Relaxed structures from a DFT study of these cases:
- solid Hf(C8H11)2Cl2 (C8H11 has SMILES Cc1c[c-](C)cc1C); molecular crystal, 2 formula units per primitive cell, hypothetical packing copied from the Zr analogue
- gaseous Hf(C8H11)2Cl2 (C8H11 has SMILES Cc1c[c-](C)cc1C); 2 formula units per primitive cell, hypothetical packing copied from the Zr analogue

They can include metastable forms, forms that only their symmetry keeps from distorting, and reference structures, such as a clean host or a free molecule. Many lattices were held, and may come from another functional.

The crystal (Hf(C8H11)2Cl2), relaxed in rev-vdW-DF2 with the lattice free:
{"group": "C2/c", "cell": {"a": 16.884, "b": 6.632, "c": 15.728, "beta": 119.52}, "sites": [["C", "8f", 0.0173, 0.1115, 0.1642], ["C", "8f", 0.0312, 0.1803, 0.9268], ["C", "8f", 0.0613, 0.0076, 0.4079], ["C", "8f", 0.0644, 0.1917, 0.6356], ["C", "8f", 0.0897, 0.3293, 0.0037], ["C", "8f", 0.0956, 0.0111, 0.6921], ["C", "8f", 0.1564, 0.0878, 0.4629], ["C", "8f", 0.1928, 0.0459, 0.26], ["Cl", "8f", 0.1236, 0.4246, 0.8278], ["H", "8f", 0.0179, 0.263, 0.1914], ["H", "8f", 0.0677, 0.4855, 0.9805], ["H", "8f", 0.0861, 0.3005, 0.0709], ["H", "8f", 0.1072, 0.3189, 0.6403], ["H", "8f", 0.1613, 0.3163, 0.0221], ["H", "8f", 0.1636, 0.2262, 0.429], ["H", "8f", 0.1737, 0.1248, 0.5387], ["H", "8f", 0.1971, 0.1861, 0.2994], ["H", "8f", 0.2073, 0.0226, 0.968], ["H", "8f", 0.2288, 0.0711, 0.2181], ["H", "8f", 0.2301, 0.0736, 0.8137], ["Hf", "4e", 0, 0.1838, 0.75]]}

A free molecule (16 C, 2 Cl, 22 H and 1 Hf atoms), relaxed in rev-vdW-DF2:
41
pbc="F F F"
H -2.581 1.867 -1.998
H -1.87 0.534 -2.944
H -3.567 0.449 -2.429
H 2.413 -0.643 2.811
H 2.089 -2.131 1.883
H 3.694 -1.374 1.814
H -1.708 -1.045 3.441
H -3.386 -1.347 2.925
H -2.824 0.318 3.23
H -0.295 -2.579 2.199
H 0.011 -3.165 0.545
H -1.536 -3.512 1.342
H 0.498 1.105 -3.179
H 0.517 -0.676 -3.097
H 1.988 0.212 -3.534
H 1.43 3.066 -2.097
H 3.186 2.801 -1.959
H 2.288 3.587 -0.634
H -3.203 1.302 0.722
H -0.92 -1.629 -1.546
H 1.396 -1.836 -0.757
H 2.786 1.74 1.3
Cl -0.691 2.915 -0.182
Cl 0.148 1.042 2.811
C -2.559 0.775 -2.122
C 2.612 -1.164 1.864
C -2.529 -0.659 2.821
C -0.754 -2.743 1.212
C 1.099 0.232 -2.881
C 2.235 2.8 -1.398
C -2.606 0.428 0.464
C -1.385 -1.09 -0.723
C 1.644 -0.8 -0.533
C 2.401 1.07 0.532
C -2.167 0.087 -0.851
C 2.201 -0.335 0.686
C -2.146 -0.551 1.381
C -1.346 -1.484 0.653
C 1.509 0.299 -1.44
C 2.021 1.457 -0.779
Hf -0.093 0.677 0.45

A free molecule (16 C, 2 Cl, 22 H and 1 Hf atoms), relaxed in rev-vdW-DF2:
41
pbc="F F F"
H 0.822 2.148 -2.529
H -0.686 1.285 -2.927
H -0.709 3.037 -2.659
H -2.872 -1.538 -0.279
H -2.472 -3.263 -0.207
H -2.257 -2.25 1.236
H 0.998 3.071 2.793
H -0.159 1.966 3.571
H -0.685 3.59 3.064
H -2.077 0.462 3.051
H -3.219 0.107 1.729
H -3.206 1.714 2.487
H 2.278 -1.78 -3.324
H 2.853 -0.406 -2.352
H 1.399 -0.236 -3.369
H 3.679 -1.716 -0.399
H 3.25 -3.408 -0.752
H 3.111 -2.779 0.909
H 1.08 3.129 0.098
H -2.369 0.622 -0.789
H -0.972 -0.859 -2.222
H 0.45 -3.021 1.281
Cl 2.752 0.817 0.212
Cl 0.551 -0.582 2.764
C -0.256 2.091 -2.316
C -2.159 -2.263 0.14
C -0.048 2.731 2.79
C -2.564 0.879 2.157
C 1.95 -0.923 -2.71
C 2.976 -2.523 -0.152
C 0.185 2.522 0.211
C -1.605 1.183 -0.252
C -0.319 -1.319 -1.482
C 0.425 -2.479 0.339
C -0.52 1.892 -0.853
C -0.75 -1.982 -0.292
C -0.436 2.205 1.445
C -1.561 1.365 1.157
C 1.097 -1.398 -1.575
C 1.561 -2.126 -0.431
Hf 0.486 0.034 0.438

A free molecule (16 C, 2 Cl, 22 H and 1 Hf atoms), relaxed in rev-vdW-DF2:
41
pbc="F F F"
H 2.676 0.289 -2.052
H 1.722 1.774 -2.322
H 3.324 1.869 -1.571
H -1.107 2.514 -1.99
H -2.769 1.994 -2.316
H -2.289 2.405 -0.658
H 2.344 -0.929 3.263
H 0.923 -0.084 3.918
H 2.518 0.705 3.953
H -0.573 1.756 3.47
H -1.07 2.871 2.178
H 0.382 3.224 3.145
H -0.366 -3.111 -3.259
H 0.316 -3.544 -1.671
H 1.144 -2.354 -2.699
H -1.473 -3.746 -0.065
H -2.929 -3.568 -1.073
H -2.892 -2.884 0.573
H 3.085 -0.411 0.713
H 0.2 2.712 -0.226
H 0.219 0.208 -2.712
H -3.182 -0.263 -0.034
Cl 1.076 -2.495 0.767
Cl -1.516 -0.567 2.313
C 2.402 1.266 -1.623
C -1.944 1.926 -1.587
C 1.858 0.052 3.356
C -0.201 2.414 2.673
C 0.158 -2.713 -2.372
C -2.29 -3.06 -0.33
C 2.302 0.339 0.805
C 0.762 1.946 0.305
C -0.515 -0.225 -2.036
C -2.322 -0.477 -0.667
C 1.8 1.138 -0.255
C -1.567 0.489 -1.381
C 1.604 0.649 2.007
C 0.658 1.675 1.697
C -0.65 -1.614 -1.759
C -1.765 -1.77 -0.879
Hf -0.058 -0.401 0.403
